Relaxed surfaces of In3GeAs2SnBi (R3m)

Miller indices refer to the conventional cell with roughly a = 4.4 Å, c = 43.7 Å. A slab's termination, or an adsorbate's site, needn't be the most stable one. Unless it was free, the lattice is the bulk crystal's, which may come from another functional.

A (0001) slab (2 As, 1 Bi, 1 Ge, 3 In and 1 Sn atoms), relaxed in r2SCAN with the first 4 atoms held:
8
Lattice="4.43 0 0 -2.215 3.8365 0 0 0 26.12" pbc="T T F"
As 0 2.558 11.055
In 2.215 1.279 11.897
As 2.215 1.279 14.538
In 0 0 15.389
Bi 0 0 6.925
In 0 2.558 8.405
Ge 0 0 18.11
Sn 0 2.558 18.857

A (11-20) slab (10 As, 5 Bi, 5 Ge, 15 In and 5 Sn atoms), relaxed in r2SCAN:
40
Lattice="7.673 0 0 2.5577 14.5828 0 0 0 23.32" pbc="T T F"
Bi 2.376 6.344 6.596
Ge 7.576 2.793 6.981
As 5.08 10.301 7.088
As 7.656 13.748 7.151
In 4.76 7.734 7.446
In 7.419 0.24 7.837
Sn 2.282 3.657 7.791
In 7.425 11.254 7.836
In 1.437 7.426 9.17
Bi 6.449 6.386 9.317
Sn 6.567 3.463 9.413
In 3.972 10.984 9.418
In 6.513 14.497 9.446
Ge 4.004 2.603 9.493
As 9.114 10.069 9.476
As 3.969 13.631 9.508
Ge 7.765 2.63 11.66
Sn 2.647 3.494 11.66
Bi 2.571 6.424 11.66
In 5.235 7.527 11.66
As 5.226 10.162 11.66
In 7.804 10.941 11.66
As 7.785 13.618 11.66
In 2.66 14.513 11.66
Ge 4.004 2.603 13.827
As 9.114 10.069 13.844
As 3.969 13.631 13.812
Sn 6.567 3.463 13.907
In 3.972 10.984 13.902
In 6.513 14.497 13.874
Bi 6.449 6.386 14.003
In 1.437 7.426 14.15
In 7.419 0.24 15.483
Sn 2.282 3.657 15.529
In 7.425 11.254 15.484
In 4.76 7.734 15.874
As 5.08 10.301 16.232
As 7.656 13.748 16.169
Ge 7.576 2.793 16.339
Bi 2.376 6.344 16.724

A (1 0 -1 16) slab (10 As, 5 Bi, 5 Ge, 15 In and 5 Sn atoms), relaxed in r2SCAN with the first 8 atoms held:
40
Lattice="4.43 0 0 0 25.1261 0 0 0 23.7528" pbc="T T F"
In 0 19.127 11.683
In 0 0.18 11.826
As 2.215 23.776 11.77
As 2.215 4.837 11.902
Bi 2.215 17.39 11.916
In 0 6.372 11.951
Ge 2.215 11.047 12.003
Sn 0 12.57 12.07
Bi 2.215 10.319 6.957
Ge 2.215 4.751 7.235
As 2.215 17.456 7.2
As 2.215 23.733 7.335
In 0 11.927 7.705
In 0 18.697 7.945
Sn 0 6.013 8.069
In 0 24.991 8.084
In 2.215 15.953 9.388
In 2.215 22.27 9.537
In 2.215 3.425 9.611
Bi 0 14.114 9.552
As 0 20.748 9.581
As 0 1.87 9.75
Ge 0 7.972 9.831
Sn 2.215 9.467 9.814
As 0 1.807 13.929
In 2.215 3.32 14.056
As 0 7.919 14.141
Bi 0 20.696 14.124
In 2.215 9.441 14.186
Ge 0 14.167 14.219
In 2.215 22.575 14.172
Sn 2.215 15.688 14.36
In 0 5.848 15.744
Sn 0 18.329 15.805
In 0 0.098 15.861
In 0 12.05 15.853
As 2.215 4.563 16.411
As 2.215 10.769 16.508
Ge 2.215 17.114 16.676
Bi 2.215 23.731 16.855

A (11-23) slab (10 As, 5 Bi, 5 Ge, 15 In and 5 Sn atoms), relaxed in r2SCAN with the first 14 atoms held:
40
Lattice="7.673 0 0 -1.2788 14.75 0 0 0 25.2296" pbc="T T F"
Ge 3.836 1.629 10.866
Sn 6.394 2.449 10.991
Bi 6.394 5.338 11.43
In 1.279 6.522 11.61
As 1.279 9.12 12.004
In 3.836 9.953 12.131
As 3.836 12.564 12.527
In 6.394 13.405 12.655
Ge 0 1.296 13.056
Sn 2.558 2.116 13.181
Bi 2.558 5.006 13.62
In 5.115 6.189 13.8
As 5.115 8.787 14.194
In 0 9.62 14.321
As 1.06 9.875 7.566
In 0.336 7.372 7.964
As 3.659 13.281 8.067
Ge 7.329 2.203 8.437
In 3.416 10.708 8.416
Bi 2.573 5.707 8.926
In 5.965 14.282 8.903
In 5.365 6.767 9.092
Sn 2.059 2.852 9.345
As 5.11 9.328 9.88
In -0.048 10.302 9.952
As -0.002 12.904 10.384
In 2.56 13.723 10.457
As 0.045 12.25 14.666
In 2.592 13.082 14.845
Ge 4.016 0.973 15.15
Sn 6.495 2.011 15.35
In 3.461 9.728 16.03
Bi 6.209 4.83 16.163
In 1.587 5.971 16.226
As 1.153 8.575 16.53
In 6.108 13.317 16.492
Sn 2.348 2.002 16.883
As 3.78 12.112 17.022
Ge -0.056 1.025 17.642
Bi 3.599 4.457 17.913
